Relaxed point defects in ScIn3S6 (I41/amd)

Each is one defect in a periodic cell, named by the atoms that it adds and removes. Nearby atoms may have rearranged, and its site needn't be the most stable one. Unless it was free, the lattice is the bulk crystal's, which may come from another functional.

One S vacancy (In24S47Sc8), relaxed in r2SCAN:
79
Lattice="-7.5807 -7.5807 0 7.5807 -7.5807 0 11.371 11.371 16.5117" pbc="T T T"
Sc 0.054 -11.391 0.033
S -1.798 -9.493 -0.002
Sc -7.492 -7.516 0.02
Sc -0.087 -7.514 0.024
S 1.795 -5.684 -0.001
Sc -0.051 -3.813 0.038
S 1.801 -1.912 -0.001
In 3.791 -9.452 1.474
In 3.791 -1.874 1.479
In 1.759 -13.241 2.604
S -0.01 -11.412 2.584
S 0.001 -7.496 2.579
S 7.58 -7.495 2.574
In -1.755 -5.66 2.62
S 0.012 -3.83 2.59
In 1.744 -5.672 2.722
In 5.833 -5.672 2.7
S -3.788 -7.405 2.865
S 3.789 -7.405 2.874
S 3.791 -3.951 2.861
S -3.789 -3.931 2.857
S 2.07 1.883 5.348
S -2.06 -5.697 5.368
S 2.064 -5.7 5.403
S 5.512 -5.701 5.382
In 3.784 -11.258 5.529
In 3.782 -7.746 5.537
In 3.8 -3.665 5.53
In 3.802 -0.151 5.519
S 5.601 -9.505 5.711
S 1.984 -1.919 5.707
S 5.618 -1.912 5.714
S 9.546 -1.918 5.717
In 7.598 -5.658 6.7
In -0.016 -5.696 6.764
S 0.002 -0.132 8.144
S 11.35 -3.751 8.279
S 3.813 -3.749 8.277
S 7.582 -3.732 8.265
Sc 1.911 -1.97 8.257
Sc 5.682 -1.908 8.266
Sc 9.48 -1.911 8.269
S 3.773 -0.118 8.26
S 7.581 -0.106 8.277
S 11.39 -0.121 8.268
S 7.582 3.838 8.31
Sc 5.672 5.608 8.26
In 3.788 1.841 9.782
In 11.375 1.845 9.782
In 0.002 -0.13 10.706
S 1.81 -1.876 10.833
S 5.761 -1.937 10.835
S 9.4 -1.936 10.837
S 5.776 5.705 10.835
In 7.581 -3.682 10.946
In 7.58 -0.167 10.993
S 5.847 1.872 11.139
S 9.316 1.872 11.139
In 7.583 3.927 11.1
S 9.284 -5.739 11.189
S 13.46 1.842 11.187
S 7.581 0.108 13.65
S 15.162 3.518 13.673
S 7.581 3.636 13.686
In 5.605 1.947 13.828
In 9.558 1.95 13.828
In 2.18 2.106 13.828
In 12.982 2.11 13.827
S 11.423 0.174 13.942
S 3.892 3.86 13.941
S 11.269 3.864 13.944
S 11.321 7.752 13.946
In 7.588 6.305 14.565
In 7.577 -1.924 15.051
S 9.578 -1.894 16.501
S 13.204 -1.858 16.487
S 13.174 1.938 16.489
S 9.54 5.723 16.496
S 9.57 9.518 16.49
